Relaxed surfaces of Fe3Pd8 (Cmmm)

Miller indices refer to the conventional cell with roughly a = 3.9 Å, b = 42.4 Å, c = 3.9 Å. A slab's termination, or an adsorbate's site, needn't be the most stable one. Unless it was free, the lattice is the bulk crystal's, which may come from another functional.

A (010) slab (6 Fe and 16 Pd atoms, net moment 25.6 μB), relaxed in r2SCAN with the first 10 atoms held:
22
Lattice="3.8556 0 0 0 3.8561 0 0 0 33.5491" pbc="T T F"
Pd 1.928 0 12.869
Pd 0 1.928 12.877
Fe 0 0 14.805
Pd 1.928 1.928 14.808
Pd 1.928 0 16.741
Pd 0 1.928 16.743
Fe 0 0 18.672
Pd 1.928 1.928 18.675
Pd 1.928 0 20.607
Pd 0 1.928 20.607
Pd 0 0 7.197
Pd 1.928 1.928 7.202
Fe 0 1.928 9
Pd 1.928 0 9.097
Pd 1.928 1.928 10.935
Fe 0 0 10.953
Fe 0 0 22.524
Pd 1.928 1.928 22.544
Pd 1.928 0 24.495
Pd 0 1.928 24.495
Fe 0 0 26.26
Pd 1.928 1.928 26.448

A (010) slab (6 Fe and 16 Pd atoms, net moment 25.5 μB), relaxed in r2SCAN with the first 10 atoms held:
22
Lattice="3.8556 0 0 0 3.8561 0 0 0 33.5439" pbc="T T F"
Fe 0 0 12.879
Pd 1.928 1.928 12.866
Pd 1.928 0 14.8
Pd 0 1.928 14.808
Fe 0 0 16.736
Pd 1.928 1.928 16.739
Pd 1.928 0 18.672
Pd 0 1.928 18.674
Fe 0 0 20.603
Pd 1.928 1.928 20.606
Pd 1.928 0 7.106
Fe 0 1.928 7.289
Pd 0 0 9.056
Pd 1.928 1.928 9.059
Pd 1.928 0 11.011
Fe 0 1.928 11.013
Pd 1.928 0 22.524
Pd 0 1.928 22.525
Fe 0 0 24.537
Pd 1.928 1.928 24.452
Pd 1.928 0 26.338
Pd 0 1.928 26.338

A (001) slab (18 Fe and 48 Pd atoms, net moment 77.1 μB), relaxed in r2SCAN with the first 22 atoms held:
66
Lattice="3.8561 0 0 -1.928 21.1966 0 0 0 23.9189" pbc="T T F"
Pd 1.928 0 10.996
Pd 0 1.932 10.996
Pd 1.928 3.866 10.996
Pd 0 5.799 10.996
Pd 1.928 7.738 10.996
Pd 0 9.672 10.996
Pd 1.928 11.525 10.996
Pd 0 13.458 10.996
Pd 1.928 15.398 10.996
Pd 0 17.331 10.996
Pd 1.928 19.264 10.996
Pd 0 0 12.923
Fe 1.928 1.935 12.923
Pd 0 3.864 12.923
Fe 1.928 5.802 12.923
Pd 0 7.73 12.923
Fe 1.928 9.659 12.923
Fe 0 11.538 12.923
Pd 1.928 13.467 12.923
Fe 0 15.395 12.923
Pd 1.928 17.333 12.923
Fe 0 19.261 12.923
Pd 1.928 0 7.186
Pd 0 1.932 7.188
Pd 1.928 3.858 7.179
Pd 0 5.79 7.174
Pd 1.928 7.735 7.187
Pd 0 13.462 7.187
Pd 1.928 15.407 7.174
Pd 0 17.338 7.179
Pd 1.928 19.265 7.188
Pd 0 9.676 7.271
Pd 1.928 11.521 7.271
Fe 1.928 1.931 8.988
Fe 1.928 5.785 8.979
Fe 0 15.412 8.979
Fe 0 19.265 8.988
Pd 0 0 9.07
Pd 0 3.867 9.066
Pd 0 7.706 9.077
Fe 1.928 9.613 9.064
Fe 0 11.584 9.064
Pd 1.928 13.491 9.077
Pd 1.928 17.33 9.066
Pd 0 9.658 14.85
Pd 1.928 11.538 14.85
Pd 1.928 0 14.884
Pd 0 1.93 14.882
Pd 1.928 3.864 14.879
Pd 0 5.798 14.876
Pd 1.928 7.729 14.881
Pd 0 13.468 14.881
Pd 1.928 15.399 14.876
Pd 0 17.333 14.879
Pd 1.928 19.267 14.882
Fe 1.928 1.955 16.643
Fe 1.928 5.769 16.636
Fe 1.928 9.69 16.647
Fe 0 11.507 16.647
Fe 0 15.428 16.636
Fe 0 19.241 16.643
Pd 0 0 16.839
Pd 0 3.862 16.83
Pd 0 7.717 16.837
Pd 1.928 13.479 16.837
Pd 1.928 17.334 16.83

A (151) slab (24 Fe and 64 Pd atoms, net moment 103.5 μB), relaxed in r2SCAN:
88
Lattice="5.453 0 0 1.3642 22.2656 0 0 0 24.8922" pbc="T T F"
Pd 2.706 6.193 7.295
Pd 5.514 6.166 7.29
Pd 1.569 12.096 7.732
Pd 4.086 3.934 7.921
Fe 4.155 12.049 7.882
Fe 1.377 4.025 8.079
Pd 2.748 17.927 8.101
Fe 5.463 17.88 8.232
Pd 2.757 9.785 8.322
Pd 5.519 9.831 8.308
Pd 2.754 1.722 8.585
Pd 5.449 1.741 8.582
Pd 1.384 15.685 8.687
Pd 4.078 15.657 8.689
Fe 1.38 7.58 9.073
Pd 4.127 7.608 9.12
Pd 2.72 21.723 9.243
Fe 5.459 21.776 9.379
Pd 5.522 13.433 9.482
Fe 2.785 13.51 9.472
Pd 1.353 19.482 9.784
Pd 4.118 19.502 9.779
Pd 5.448 5.345 9.852
Pd 2.746 5.37 9.854
Fe 1.396 11.163 10.133
Pd 4.116 11.245 10.239
Fe 4.097 3.085 10.427
Pd 1.383 3.102 10.543
Fe 2.722 17.129 10.518
Pd 5.433 17.159 10.58
Pd 2.747 9.008 10.987
Pd 5.479 9.024 10.972
Pd 2.724 0.846 11.172
Pd 5.454 0.867 11.171
Pd 1.377 14.921 11.328
Pd 4.108 14.878 11.324
Pd 1.346 6.765 11.717
Fe 4.092 6.776 11.693
Fe 2.729 20.831 11.729
Pd 5.467 20.834 11.796
Pd 2.705 12.625 12.041
Fe 5.427 12.637 12.063
Pd 2.728 4.529 12.447
Pd 5.461 4.505 12.445
Pd 1.363 18.571 12.446
Pd 4.083 18.595 12.448
Fe 4.117 10.464 12.83
Pd 1.386 10.476 12.852
Pd 4.077 2.266 13.096
Fe 1.362 2.269 13.163
Pd 2.745 16.335 13.175
Fe 5.452 16.324 13.199
Pd 2.714 8.179 13.564
Pd 5.436 8.223 13.568
Pd 4.09 22.233 13.721
Pd 1.367 22.254 13.72
Pd 1.344 14.093 13.906
Pd 4.065 14.076 13.92
Pd 4.111 5.942 14.313
Pd 2.708 19.998 14.349
Fe 1.369 5.971 14.375
Fe 5.447 20.016 14.465
Pd 5.428 11.855 14.653
Fe 2.695 11.937 14.76
Pd 1.345 17.73 15.038
Pd 4.096 17.755 15.04
Pd 2.738 3.618 15.108
Pd 5.426 3.598 15.113
Fe 1.306 9.59 15.42
Pd 4.022 9.667 15.41
Fe 4.085 1.324 15.514
Pd 1.371 1.377 15.649
Fe 2.711 15.52 15.819
Pd 5.417 15.492 15.773
Pd 2.707 7.416 16.205
Pd 5.466 7.443 16.203
Pd 1.338 21.378 16.307
Pd 4.095 21.359 16.31
Pd 1.334 13.315 16.57
Pd 4.025 13.269 16.584
Fe 4.081 5.22 16.66
Pd 1.343 5.173 16.792
Fe 2.714 19.076 16.813
Fe 5.389 11.051 17.01
Pd 5.458 19.166 16.971
Pd 2.522 11.004 17.16
Pd 1.385 16.907 17.598
Pd 4.03 16.934 17.602

A (110) slab (18 Fe and 48 Pd atoms, net moment 77.4 μB), relaxed in r2SCAN with the first 24 atoms held:
66
Lattice="3.8556 0 0 0 21.2841 0 0 0 25.6268" pbc="T T F"
Fe 0 11.491 10.806
Pd 1.928 13.403 10.98
Fe 0 15.331 11.156
Pd 1.928 17.259 11.331
Fe 0 19.182 11.506
Pd 1.928 21.109 11.681
Fe 0 1.753 11.857
Pd 1.928 3.675 12.031
Fe 0 5.604 12.207
Pd 1.928 7.532 12.382
Fe 0 9.444 12.556
Pd 1.928 11.303 12.725
Pd 0 13.237 12.901
Pd 1.928 15.16 13.076
Pd 0 17.087 13.251
Pd 1.928 19.011 13.426
Pd 0 20.935 13.601
Pd 1.928 1.575 13.776
Pd 0 3.499 13.951
Pd 1.928 5.425 14.127
Pd 0 7.348 14.302
Pd 1.928 9.283 14.477
Fe 0 11.141 14.647
Pd 1.928 13.054 14.82
Pd 1.928 14.093 7.087
Pd 1.928 17.576 7.44
Fe 0 15.698 7.537
Pd 1.928 0.193 7.799
Fe 0 19.577 7.804
Fe 0 2.054 8.146
Pd 1.928 4.072 8.138
Fe 0 5.929 8.534
Pd 1.928 7.848 8.477
Pd 1.928 11.604 8.834
Fe 0 9.873 8.9
Pd 0 13.562 9.037
Pd 1.928 15.521 9.297
Pd 0 17.472 9.399
Pd 1.928 19.37 9.552
Pd 0 0.011 9.741
Pd 1.928 1.94 9.908
Pd 0 3.855 10.085
Pd 1.928 5.783 10.276
Pd 0 7.71 10.429
Pd 1.928 9.624 10.636
Fe 0 15.005 15.054
Pd 1.928 16.913 15.168
Fe 0 18.83 15.425
Pd 1.928 20.761 15.519
Fe 0 1.388 15.773
Pd 1.928 3.321 15.87
Fe 0 5.225 16.124
Pd 1.928 7.167 16.23
Fe 0 9.006 16.416
Pd 1.928 10.991 16.562
Pd 0 12.865 16.741
Pd 1.928 14.809 16.849
Pd 0 16.742 17.042
Pd 1.928 18.667 17.218
Pd 0 20.589 17.398
Pd 1.928 1.223 17.572
Pd 0 3.139 17.746
Pd 1.928 5.067 17.918
Pd 0 6.997 18.109
Fe 0 10.649 18.17
Pd 1.928 8.956 18.304

A (131) slab (24 Fe and 64 Pd atoms, net moment 103.9 μB), relaxed in r2SCAN:
88
Lattice="5.453 0 0 -1.3627 21.5875 0 0 0 24.7368" pbc="T T F"
Pd 0.049 9.119 7.225
Pd 2.701 9.124 7.223
Pd 4.102 3.124 7.438
Fe 1.368 3.083 7.602
Pd 1.407 18.799 7.722
Pd 4.051 18.827 7.721
Pd 0.176 12.758 7.973
Pd 4.087 6.963 8.127
Fe 2.751 12.744 8.103
Fe 1.368 7.06 8.238
Pd -0.015 0.962 8.308
Pd 2.752 0.973 8.311
Pd -0.025 16.662 8.647
Fe 1.414 10.691 8.818
Fe 2.734 16.767 8.752
Pd 4.134 10.77 8.891
Pd 0.025 4.849 8.958
Pd 2.715 4.837 8.956
Fe 2.727 20.435 9.32
Pd 0.014 20.463 9.354
Pd 4.109 14.5 9.463
Pd 1.415 14.569 9.464
Fe 4.092 2.616 9.946
Pd 0.009 8.595 9.857
Pd 2.755 8.622 9.853
Pd 1.357 2.648 10.035
Pd 1.353 18.313 10.355
Pd 4.099 18.335 10.358
Fe -0.01 12.397 10.55
Pd 2.726 12.362 10.57
Fe 4.102 6.421 10.736
Pd 1.386 6.431 10.774
Pd -0.001 0.499 11.024
Pd 2.727 0.514 11.031
Pd 2.74 16.147 11.285
Fe -0.001 16.155 11.253
Pd 1.369 10.269 11.537
Fe 4.108 10.272 11.521
Pd 0.001 4.307 11.717
Pd 2.736 4.288 11.714
Fe 0.001 19.979 12.004
Pd 2.714 19.953 12.044
Pd 1.354 14.018 12.234
Pd 4.092 14.016 12.236
Pd 0.011 8.086 12.503
Pd 2.725 8.088 12.501
Fe 1.364 2.125 12.733
Pd 4.104 2.151 12.693
Pd 1.363 17.797 13.02
Pd 4.081 17.816 13.023
Pd -0.005 11.835 13.2
Fe 2.709 11.832 13.216
Fe 1.365 5.949 13.484
Pd 4.077 5.957 13.452
Pd 0 0.002 13.706
Pd 2.728 0.017 13.713
Pd -0.022 15.673 13.963
Fe 2.715 15.683 14
Fe 1.374 9.707 14.186
Pd 4.091 9.742 14.167
Pd 0.011 3.791 14.381
Pd 2.718 3.769 14.379
Pd 0.007 19.456 14.702
Fe 2.725 19.488 14.791
Pd 1.355 13.509 14.88
Pd 4.062 13.482 14.884
Pd -0.05 7.535 15.273
Pd 2.708 7.604 15.274
Pd 1.35 1.641 15.383
Fe 4.091 1.669 15.417
Pd 2.683 11.334 15.846
Pd 1.339 17.255 15.778
Pd 4.102 17.267 15.781
Fe -0.05 11.413 15.919
Fe 4.083 5.337 15.985
Pd 1.389 5.442 16.09
Pd 1.379 21.142 16.429
Pd 4.066 21.131 16.426
Fe -0.004 15.044 16.499
Fe 4.066 9.36 16.634
Pd 2.731 15.141 16.61
Pd 1.188 9.346 16.763
Pd -0.043 3.305 17.015
Pd 2.766 3.277 17.016
Fe -0.004 19.021 17.135
Pd 2.715 18.98 17.299
Pd 1.315 12.985 17.512
Pd 4.116 12.98 17.514

A (111) slab (24 Fe and 64 Pd atoms, net moment 104.2 μB), relaxed in r2SCAN:
88
Lattice="5.453 0 0 1.3634 21.2404 0 0 0 24.9154" pbc="T T F"
Pd 1.369 2.092 7.2
Fe 4.09 2.081 7.363
Pd 1.35 6.06 7.469
Fe 4.103 6.046 7.59
Pd 1.533 10.072 7.777
Fe 4.11 10.038 7.906
Pd 1.41 13.773 7.983
Pd 4.059 13.783 7.987
Pd 1.412 17.543 8.228
Pd 4.052 17.543 8.225
Pd 0.021 0.071 8.339
Pd 2.709 0.066 8.339
Pd 2.743 4.006 8.468
Pd 5.437 3.994 8.473
Pd 2.772 7.937 8.745
Pd 5.471 7.993 8.741
Fe 2.779 11.845 9.124
Pd 5.489 11.755 9.166
Fe 2.73 15.581 9.374
Pd 5.459 15.572 9.459
Fe 2.73 19.347 9.618
Pd 5.458 19.371 9.646
Fe 1.364 1.909 9.751
Pd 4.084 1.963 9.83
Fe 1.36 5.867 10.028
Pd 4.092 5.871 10.049
Fe 1.351 9.753 10.361
Pd 4.103 9.761 10.386
Pd 1.382 13.58 10.678
Pd 4.111 13.563 10.677
Pd 1.367 17.391 10.928
Pd 4.097 17.393 10.923
Pd 1.363 21.212 11.096
Pd 4.092 21.208 11.097
Pd 2.72 3.836 11.259
Pd 5.446 3.829 11.263
Pd 2.721 7.716 11.54
Pd 5.452 7.704 11.533
Fe 5.486 11.543 11.828
Pd 2.745 11.511 11.868
Fe 5.464 15.404 12.15
Pd 2.741 15.391 12.189
Fe 5.455 19.232 12.337
Pd 2.727 19.23 12.398
Pd 1.362 1.835 12.518
Fe 4.088 1.833 12.578
Pd 1.349 5.675 12.726
Fe 4.078 5.661 12.766
Pd 1.345 9.555 13.047
Fe 4.057 9.523 13.088
Pd 1.369 13.349 13.375
Pd 4.091 13.362 13.382
Pd 1.37 17.229 13.656
Pd 4.097 17.237 13.652
Pd 1.361 21.097 13.818
Pd 4.09 21.094 13.819
Pd 2.723 3.674 13.987
Pd 5.446 3.673 13.992
Pd 2.707 7.486 14.237
Pd 5.431 7.502 14.239
Pd 5.44 11.304 14.529
Fe 2.739 11.313 14.554
Fe 2.73 15.198 14.887
Pd 5.451 15.194 14.867
Pd 5.459 19.103 15.086
Fe 2.726 19.156 15.164
Fe 1.359 1.719 15.297
Pd 4.084 1.694 15.27
Fe 1.359 5.484 15.542
Pd 4.083 5.493 15.456
Pd 4.054 9.31 15.75
Fe 1.31 9.22 15.792
Pd 1.318 13.128 16.17
Pd 4.071 13.072 16.175
Pd 1.346 17.059 16.448
Pd 4.105 17.071 16.443
Pd 1.381 21 16.576
Pd 4.069 20.994 16.577
Pd 2.677 3.522 16.687
Pd 5.49 3.523 16.69
Pd 2.679 7.293 16.932
Pd 5.483 7.282 16.928
Fe 5.433 11.028 17.009
Pd 2.556 10.993 17.138
Fe 5.439 15.019 17.325
Pd 2.739 15.005 17.446
Fe 5.453 18.984 17.552
Pd 2.72 18.973 17.716

A (1 11 0) slab (24 Fe and 64 Pd atoms, net moment 104.9 μB), relaxed in r2SCAN with the first 44 atoms held:
88
Lattice="3.8556 0 0 0 29.9849 0 0 0 23.8637" pbc="T T F"
Pd 0 0.026 9.898
Fe 0 2.753 9.899
Fe 0 5.446 9.866
Pd 0 8.173 9.867
Fe 0 10.899 9.868
Pd 0 13.633 9.876
Fe 0 16.36 9.877
Pd 0 19.092 9.883
Fe 0 21.824 9.888
Pd 0 24.551 9.89
Fe 0 27.285 9.898
Pd 1.928 4.073 11.219
Pd 1.928 6.803 11.224
Pd 1.928 9.538 11.233
Pd 1.928 12.268 11.237
Pd 1.928 14.999 11.242
Pd 1.928 17.728 11.246
Pd 1.928 20.458 11.249
Pd 1.928 1.399 11.272
Pd 1.928 23.189 11.254
Pd 1.928 25.919 11.258
Pd 1.928 28.653 11.267
Fe 0 0.026 12.625
Fe 0 2.718 12.592
Pd 0 5.446 12.593
Fe 0 8.172 12.594
Pd 0 10.906 12.602
Fe 0 13.633 12.603
Pd 0 16.365 12.609
Fe 0 19.096 12.614
Pd 0 21.823 12.616
Fe 0 24.557 12.624
Pd 0 27.284 12.624
Pd 1.928 1.345 13.945
Pd 1.928 4.076 13.95
Pd 1.928 6.811 13.959
Pd 1.928 9.541 13.963
Pd 1.928 12.271 13.968
Pd 1.928 15.001 13.972
Pd 1.928 17.73 13.975
Pd 1.928 20.461 13.98
Pd 1.928 23.191 13.984
Pd 1.928 25.926 13.993
Pd 1.928 28.657 13.998
Pd 0 10.938 7.22
Pd 0 16.376 7.229
Pd 0 21.824 7.238
Pd 0 27.273 7.247
Pd 0 2.744 7.258
Fe 0 -0.003 7.404
Fe 0 5.385 7.432
Fe 0 8.304 7.364
Fe 0 13.665 7.378
Fe 0 19.104 7.388
Fe 0 24.55 7.396
Pd 1.928 6.837 8.312
Pd 1.928 9.561 8.441
Pd 1.928 12.306 8.423
Pd 1.928 15.003 8.435
Pd 1.928 17.75 8.43
Pd 1.928 20.451 8.44
Pd 1.928 23.199 8.44
Pd 1.928 25.899 8.445
Pd 1.928 1.364 8.453
Pd 1.928 4.116 8.514
Pd 1.928 28.646 8.461
Pd 0 2.721 15.3
Pd 0 8.179 15.305
Pd 0 13.638 15.313
Pd 0 19.097 15.321
Pd 0 24.554 15.331
Fe 0 29.975 15.332
Fe 0 5.449 15.387
Fe 0 10.905 15.397
Fe 0 16.368 15.406
Fe 0 21.837 15.414
Fe 0 27.287 15.38
Pd 1.928 1.293 16.606
Pd 1.928 4.124 16.62
Pd 1.928 6.772 16.629
Pd 1.928 9.586 16.632
Pd 1.928 12.232 16.637
Pd 1.928 15.046 16.64
Pd 1.928 17.693 16.645
Pd 1.928 20.508 16.647
Pd 1.928 28.629 16.644
Pd 1.928 23.155 16.66
Pd 1.928 25.984 16.658

A (021) slab (18 Fe and 48 Pd atoms, net moment 78.1 μB), relaxed in r2SCAN with the first 24 atoms held:
66
Lattice="3.8561 0 0 -1.928 21.5444 0 0 0 25.4918" pbc="T T F"
Fe 0 12.042 10.765
Pd 1.928 0.345 10.933
Fe 1.928 10.193 11.101
Pd 1.928 19.988 11.279
Pd 0 8.295 11.447
Pd 0 18.086 11.625
Fe 1.928 6.398 11.792
Pd 1.928 16.184 11.971
Pd 0 4.491 12.139
Pd 0 14.276 12.318
Fe 1.928 2.594 12.484
Pd 1.928 12.374 12.664
Pd 0 0.69 12.83
Pd 0 10.551 12.996
Fe 0 20.33 13.176
Pd 1.928 8.648 13.342
Pd 1.928 18.433 13.521
Pd 0 6.74 13.689
Fe 0 16.526 13.868
Pd 1.928 4.839 14.035
Pd 1.928 14.63 14.213
Pd 0 2.936 14.381
Fe 0 12.732 14.558
Pd 1.928 1.035 14.727
Pd 0 21.311 7.255
Pd 0 7.542 7.639
Fe 1.928 9.358 7.57
Pd 1.928 19.382 7.601
Pd 0 17.445 7.891
Fe 1.928 5.685 8.126
Pd 1.928 15.51 8.228
Pd 0 3.778 8.288
Pd 0 13.588 8.582
Fe 1.928 1.909 8.753
Pd 1.928 11.686 8.91
Pd 0 0.15 8.999
Pd 0 9.86 9.191
Fe 0 19.669 9.327
Pd 1.928 7.917 9.565
Pd 1.928 17.739 9.737
Pd 0 6.018 9.887
Fe 0 15.825 9.985
Pd 1.928 4.133 10.209
Pd 1.928 13.931 10.424
Pd 0 2.271 10.607
Fe 1.928 10.867 14.942
Pd 1.928 20.657 15.057
Pd 0 8.992 15.243
Pd 0 18.778 15.443
Fe 1.928 7.103 15.675
Pd 1.928 16.898 15.771
Pd 0 5.188 15.913
Pd 0 15.002 16.096
Fe 1.928 3.277 16.277
Pd 1.928 13.063 16.469
Pd 0 1.194 16.724
Pd 0 11.235 16.769
Fe 0 21 16.819
Pd 1.928 9.326 17.095
Pd 0 7.41 17.439
Pd 1.928 19.13 17.367
Fe 0 17.233 17.535
Pd 1.928 5.482 17.756
Pd 0 3.51 17.975
Pd 1.928 15.382 18.023
Fe 0 13.565 18.093

A (130) slab (18 Fe and 48 Pd atoms, net moment 77.7 μB), relaxed in r2SCAN with the first 25 atoms held:
66
Lattice="3.8556 0 0 0 21.9716 0 0 0 25.2662" pbc="T T F"
Pd 1.928 3.222 10.526
Fe 0 11.131 10.686
Pd 1.928 19.092 10.86
Fe 0 5.09 11.036
Pd 1.928 12.984 11.192
Pd 0 20.956 11.369
Pd 1.928 6.958 11.546
Fe 0 14.852 11.701
Pd 1.928 0.849 11.877
Fe 0 8.81 12.051
Pd 1.928 16.719 12.211
Pd 0 2.712 12.386
Pd 1.928 10.611 12.543
Fe 0 18.582 12.719
Pd 1.928 4.579 12.895
Pd 0 12.484 13.054
Pd 1.928 20.449 13.229
Pd 0 6.442 13.404
Pd 1.928 14.347 13.562
Fe 0 0.344 13.738
Pd 1.928 8.316 13.915
Pd 0 16.214 14.072
Pd 1.928 2.207 14.246
Fe 0 10.116 14.406
Pd 1.928 18.077 14.58
Pd 1.928 19.968 7.34
Pd 1.928 14.305 7.488
Fe 0 6.214 7.603
Pd 0 21.928 7.717
Pd 1.928 8.004 7.797
Pd 1.928 1.85 8.216
Fe 0 15.809 8.202
Pd 1.928 17.528 8.344
Fe 0 9.892 8.527
Pd 0 3.772 8.663
Pd 1.928 11.585 8.75
Fe 0 19.612 9.003
Pd 1.928 5.585 9.122
Pd 0 13.459 9.315
Pd 1.928 21.474 9.529
Pd 0 7.497 9.703
Pd 1.928 15.337 9.928
Fe 0 1.37 9.95
Pd 1.928 9.343 10.213
Pd 0 17.279 10.324
Fe 0 4.041 14.835
Pd 1.928 11.951 14.904
Pd 0 19.889 15.103
Pd 1.928 5.897 15.275
Fe 0 13.874 15.47
Pd 1.928 21.774 15.547
Fe 0 7.685 15.78
Pd 1.928 15.822 15.985
Pd 0 1.655 16.129
Pd 1.928 9.636 16.268
Fe 0 17.553 16.375
Pd 1.928 3.529 16.617
Pd 0 11.465 16.763
Pd 1.928 19.398 17.007
Pd 0 5.418 17.098
Pd 1.928 13.397 17.164
Fe 0 21.276 17.258
Pd 1.928 7.32 17.619
Pd 0 15.297 17.694
Fe 0 9.013 17.778
Pd 1.928 0.79 17.979

A (170) slab (24 Fe and 64 Pd atoms, net moment 104.1 μB), relaxed in r2SCAN with the first 32 atoms held:
88
Lattice="3.8556 0 0 0 25.1286 0 0 0 27.1525" pbc="T T F"
Pd 0 6.52 11.291
Pd 1.928 24.687 11.43
Pd 0 17.727 11.57
Pd 1.928 10.757 11.703
Fe 0 3.859 11.883
Pd 1.928 22.022 12.019
Fe 0 15.057 12.156
Pd 1.928 8.158 12.335
Pd 0 1.188 12.468
Pd 1.928 19.357 12.608
Pd 0 12.395 12.747
Pd 1.928 5.492 12.923
Fe 0 23.654 13.058
Pd 1.928 16.69 13.195
Fe 0 9.733 13.337
Pd 1.928 2.82 13.507
Pd 0 20.986 13.645
Pd 1.928 14.024 13.784
Fe 0 7.112 13.954
Pd 1.928 0.154 14.095
Fe 0 18.319 14.232
Pd 1.928 11.352 14.368
Pd 0 4.449 14.544
Pd 1.928 22.616 14.683
Pd 0 15.656 14.823
Pd 1.928 8.686 14.956
Fe 0 1.788 15.135
Pd 1.928 19.951 15.272
Fe 0 12.986 15.408
Pd 1.928 6.087 15.587
Pd 0 24.246 15.721
Pd 1.928 17.286 15.86
Pd 0 25.047 7.22
Pd 1.928 18.121 7.4
Pd 1.928 4.648 7.674
Fe 0 11.232 7.792
Pd 1.928 15.532 7.916
Fe 0 22.533 7.966
Pd 0 8.537 8.091
Pd 1.928 1.613 8.193
Pd 0 19.864 8.305
Pd 1.928 12.78 8.432
Fe 0 5.907 8.745
Pd 1.928 24.061 8.71
Fe 0 17.099 8.873
Pd 1.928 10.146 9.053
Pd 0 3.279 9.181
Pd 1.928 21.432 9.273
Pd 0 14.44 9.495
Pd 1.928 7.459 9.574
Fe 0 0.64 9.734
Pd 1.928 18.802 9.949
Fe 0 11.837 10.112
Pd 1.928 4.845 10.314
Pd 0 23.064 10.417
Pd 1.928 16.095 10.534
Fe 0 9.122 10.654
Pd 1.928 2.213 10.834
Fe 0 20.384 10.957
Pd 1.928 13.437 11.121
Pd 0 10.299 15.983
Pd 1.928 3.41 16.169
Fe 0 21.586 16.331
Pd 1.928 14.629 16.452
Fe 0 7.715 16.634
Pd 1.928 0.754 16.753
Pd 0 18.88 16.892
Pd 1.928 11.991 16.969
Fe 0 5.005 17.18
Pd 1.928 23.179 17.339
Fe 0 16.22 17.536
Pd 1.928 9.379 17.714
Pd 0 2.406 17.795
Pd 1.928 20.538 18.003
Pd 0 13.556 18.098
Pd 1.928 6.695 18.239
Fe 0 24.876 18.416
Fe 0 10.933 18.533
Pd 1.928 17.9 18.625
Pd 1.928 4.061 18.859
Pd 1.928 15.268 19.036
Pd 0 22.123 18.973
Pd 0 8.304 19.199
Fe 0 19.492 19.295
Pd 1.928 1.313 19.373
Fe 0 5.609 19.5
Pd 1.928 12.191 19.605
Pd 1.928 23.857 19.892

A (150) slab (18 Fe and 48 Pd atoms, net moment 77.5 μB), relaxed in r2SCAN with the first 25 atoms held:
66
Lattice="3.8556 0 0 0 23.2858 0 0 0 24.6593" pbc="T T F"
Pd 1.928 14.228 10.499
Pd 0 9.903 10.65
Pd 1.928 5.587 10.806
Pd 0 1.272 10.961
Pd 1.928 20.233 11.112
Fe 0 15.976 11.294
Pd 1.928 11.664 11.451
Fe 0 7.349 11.607
Pd 1.928 3.03 11.761
Fe 0 21.995 11.914
Pd 1.928 17.674 12.067
Pd 0 13.422 12.251
Pd 1.928 9.107 12.406
Pd 0 4.789 12.561
Pd 1.928 0.472 12.715
Pd 0 19.443 12.871
Pd 1.928 15.19 13.055
Fe 0 10.869 13.208
Pd 1.928 6.548 13.361
Fe 0 2.229 13.515
Pd 1.928 21.2 13.67
Fe 0 16.888 13.827
Pd 1.928 12.631 14.009
Pd 0 8.306 14.16
Pd 1.928 3.991 14.316
Pd 0 11.35 7.228
Pd 1.928 7.53 7.332
Pd 0 2.737 7.529
Pd 1.928 22.181 7.645
Pd 1.928 13.158 8.043
Fe 0 17.626 8.109
Fe 0 8.937 8.214
Pd 1.928 4.571 8.283
Fe 0 0.325 8.515
Pd 1.928 19.278 8.508
Pd 1.928 10.571 8.837
Pd 0 15.026 8.752
Pd 0 6.377 9.009
Pd 1.928 1.978 9.153
Pd 0 21.055 9.319
Pd 1.928 16.768 9.519
Fe 0 12.437 9.637
Fe 0 3.824 9.927
Pd 1.928 8.094 9.915
Pd 1.928 22.764 10.224
Fe 0 18.563 10.312
Pd 0 22.939 14.469
Pd 1.928 18.602 14.61
Fe 0 14.313 14.8
Pd 1.928 10.11 14.888
Fe 0 5.773 15.109
Pd 1.928 1.478 15.321
Fe 0 20.402 15.431
Pd 1.928 16.079 15.608
Pd 0 11.833 15.797
Pd 0 3.19 16.067
Pd 1.928 7.672 16.058
Pd 1.928 22.261 16.328
Pd 0 17.813 16.364
Fe 0 9.339 16.525
Pd 1.928 13.584 16.626
Pd 1.928 5.112 16.706
Fe 0 0.628 16.751
Fe 0 15.219 17.018
Pd 1.928 19.71 17.009
Pd 1.928 10.704 17.468
